Relaxed structures: Fr3OI

Films of Fr3OI with (10-10) faces were cut to different thicknesses. Each has the bulk's composition, and bare surfaces. Indices refer to the conventional cell of the ordered crystal (P63/mmc). The in-plane lattice was held at the bulk's, and all atoms relaxed.

The (10-10) surface of Fr3OI (P63/mmc), 7.0 Å film, relaxed in r2SCAN (VASP):
10
Lattice="7.3043 0 0 0 8.3076 0 0 0 17.6939" pbc="T T F"
I 5.478 0 6.737
Fr 5.478 4.154 6.672
Fr 1.826 2.171 7.672
Fr 1.826 6.137 7.672
O 0 4.154 8.847
O 3.652 4.154 8.847
Fr 5.478 2.171 10.022
Fr 5.478 6.137 10.022
I 1.826 0 10.957
Fr 1.826 4.154 11.022

The (10-10) surface of Fr3OI (P63/mmc), 7.0 Å film, relaxed in PBEsol (VASP):
10
Lattice="7.1843 0 0 0 8.1299 0 0 0 17.6939" pbc="T T F"
Fr 5.388 4.065 6.701
I 5.388 0 6.806
Fr 1.796 2.109 7.684
Fr 1.796 6.021 7.684
O 0 4.065 8.847
O 3.592 4.065 8.847
Fr 5.388 2.109 10.01
Fr 5.388 6.021 10.01
I 1.796 0 10.888
Fr 1.796 4.065 10.993

The (10-10) surface of Fr3OI (P63/mmc), 14.1 Å film, relaxed in r2SCAN (VASP):
20
Lattice="7.3043 0 0 0 8.3076 0 0 0 24.7348" pbc="T T F"
Fr 5.478 4.154 6.513
I 5.478 0 6.625
Fr 1.826 2.157 7.603
Fr 1.826 6.151 7.603
O 0.009 4.154 8.69
O 3.643 4.154 8.69
Fr 5.478 2.221 9.899
Fr 5.478 6.087 9.899
Fr 1.826 4.154 10.936
I 1.826 0 11.124
I 5.478 4.154 13.611
Fr 5.478 0 13.799
Fr 1.826 1.933 14.835
Fr 1.826 6.375 14.835
O 3.661 0 16.044
O 7.295 0 16.044
Fr 5.478 1.997 17.132
Fr 5.478 6.311 17.132
I 1.826 4.154 18.109
Fr 1.826 0 18.222

The (10-10) surface of Fr3OI (P63/mmc), 14.1 Å film, relaxed in PBEsol (VASP):
20
Lattice="7.1843 0 0 0 8.1299 0 0 0 24.7348" pbc="T T F"
Fr 5.388 4.065 6.633
I 5.388 0 6.767
Fr 1.796 2.089 7.731
Fr 1.796 6.041 7.731
O 0.009 4.065 8.789
O 3.583 4.065 8.789
Fr 5.388 2.159 9.976
Fr 5.388 5.971 9.976
Fr 1.796 4.065 11.014
I 1.796 0 11.16
I 5.388 4.065 13.574
Fr 5.388 0 13.721
Fr 1.796 1.906 14.759
Fr 1.796 6.224 14.759
O 3.601 0 15.946
O 7.175 0 15.946
Fr 5.388 1.976 17.004
Fr 5.388 6.154 17.004
I 1.796 4.065 17.967
Fr 1.796 0 18.102

The (10-10) surface of Fr3OI (P63/mmc), 21.1 Å film, relaxed in r2SCAN (VASP):
30
Lattice="7.3043 0 0 0 8.3076 0 0 0 31.7757" pbc="T T F"
Fr 5.478 4.154 6.475
I 5.478 0 6.58
Fr 1.826 2.156 7.571
Fr 1.826 6.152 7.571
O 0.009 4.154 8.656
O 3.643 4.154 8.656
Fr 5.478 2.221 9.857
Fr 5.478 6.086 9.857
Fr 1.826 4.154 10.902
I 1.826 0 11.077
I 5.478 4.154 13.527
Fr 5.478 0 13.652
Fr 1.826 1.944 14.753
Fr 1.826 6.363 14.753
O 0 0 15.888
O 3.652 0 15.888
Fr 5.478 1.944 17.023
Fr 5.478 6.363 17.023
Fr 1.826 0 18.124
I 1.826 4.154 18.249
I 5.478 0 20.698
Fr 5.478 4.154 20.873
Fr 1.826 2.221 21.919
Fr 1.826 6.086 21.919
O 3.661 4.154 23.119
O 7.295 4.154 23.119
Fr 5.478 2.156 24.205
Fr 5.478 6.152 24.205
I 1.826 0 25.196
Fr 1.826 4.154 25.301

The (10-10) surface of Fr3OI (P63/mmc), 21.1 Å film, relaxed in PBEsol (VASP):
30
Lattice="7.1843 0 0 0 8.1299 0 0 0 31.7757" pbc="T T F"
Fr 5.388 4.065 6.623
I 5.388 0 6.757
Fr 1.796 2.088 7.727
Fr 1.796 6.042 7.727
O 0.01 4.065 8.779
O 3.582 4.065 8.779
Fr 5.388 2.159 9.964
Fr 5.388 5.971 9.964
Fr 1.796 4.065 11.009
I 1.796 0 11.174
I 5.388 4.065 13.558
Fr 5.388 0 13.673
Fr 1.796 1.92 14.772
Fr 1.796 6.21 14.772
O 0 0 15.888
O 3.592 0 15.888
Fr 5.388 1.92 17.003
Fr 5.388 6.21 17.003
Fr 1.796 0 18.103
I 1.796 4.065 18.218
I 5.388 0 20.602
Fr 5.388 4.065 20.766
Fr 1.796 2.159 21.811
Fr 1.796 5.971 21.811
O 3.602 4.065 22.996
O 7.175 4.065 22.996
Fr 5.388 2.088 24.049
Fr 5.388 6.042 24.049
I 1.796 0 25.019
Fr 1.796 4.065 25.152
